Crystal record: CsTlRuBr6 (F-43m)

CsTlRuBr6 was derived from KTlRuF6 (F-43m; itself a constructed crystal) by replacing K by Cs, then replacing F by Br.

Structure relaxed by r2SCAN in the program VASP. Relaxed separately: PBEsol (GPAW) and the machine-learned potential SevenNet-l3i5.

Computing times, on virtual CPUs of a shared Intel Xeon server
Method | k-points | One run
r2SCAN (VASP) | 6×6×6 | not given
r2SCAN (GPAW) | 6×6×6 | 3.4 min on 8 CPUs
PBEsol (GPAW) | 6×6×6 | 3.8 min on 2 CPUs
TM (VASP) | 6×6×6 | not given
SevenNet-l3i5 | n/a | under 1 s on 1 CPU
PBEsol+DMFT (w2dynamics) | 6×6×6 | not given
One run is the wall time to compute the 9-atom cell from scratch, at fixed geometry with those k-points, plus any analysis of its bands, orbitals and charges, which differs between methods. DMFT's k-points and times are for primitive cells, which can have fewer atoms, and one run covers its bands and all the iterations of its loop.

r2SCAN often misses the gap of magnetic compounds like this one. The formation energy's elemental references include the Br2 molecule. The density of states is a broadened average over interpolated bands, and can be 20% or more from the value at the Fermi level itself. Bulk CsTlRuBr6 was computed with parallel spins. At its relaxed geometry under PBEsol, one antiparallel start ends about 30 meV per magnetic atom higher, and no other order was tried.

Formation energy (eV/atom): r2SCAN gives −1.063, PBEsol gives −0.910, SevenNet-l3i5 gives −0.886
Spin moment per atom (μB): r2SCAN gives 0.22, PBEsol gives 0.22
Volume per atom (Å³): r2SCAN gives 32.23, PBEsol gives 30.18, SevenNet-l3i5 gives 34.32
Density of states at E_F (states/eV per atom): r2SCAN gives 0.70, PBEsol gives 0.62

It has no band gap in r2SCAN, and the states at the Fermi level are mainly Ru d. The hybrid HSE06 in the program VASP has no result, as it failed a test of convergence. Dynamical mean-field theory (PBEsol+DMFT in w2dynamics; U = 4.8 eV and J = 0.62 eV on Ru d; a static U of 3 eV on Br p) describes the paramagnet at 600 K. Such results depend on U and J, and a gap is typically 0.6 eV off. The paramagnet is an insulator, whose states are 67% Ru d just below the gap and 77% just above. It has a gap of about 0.4 eV and unscreened d moments of up to 1.7 μB.

At 0 K, SevenNet-l3i5 finds a vibration that is very soft or unstable.

The crystal is cubic (F-43m). Its primitive cell in POSCAR format:
CsTlRuBr6
1.0
0 5.2539 5.2539
5.2539 0 5.2539
5.2539 5.2539 0
Br Cs Ru Tl
6 1 1 1
Direct
0.9873 0.5127 0.5127
0.9873 0.9873 0.5127
0.5127 0.9873 0.9873
0.5127 0.5127 0.9873
0.5127 0.9873 0.5127
0.9873 0.5127 0.9873
0 0 0
0.75 0.75 0.75
0.5 0.5 0.5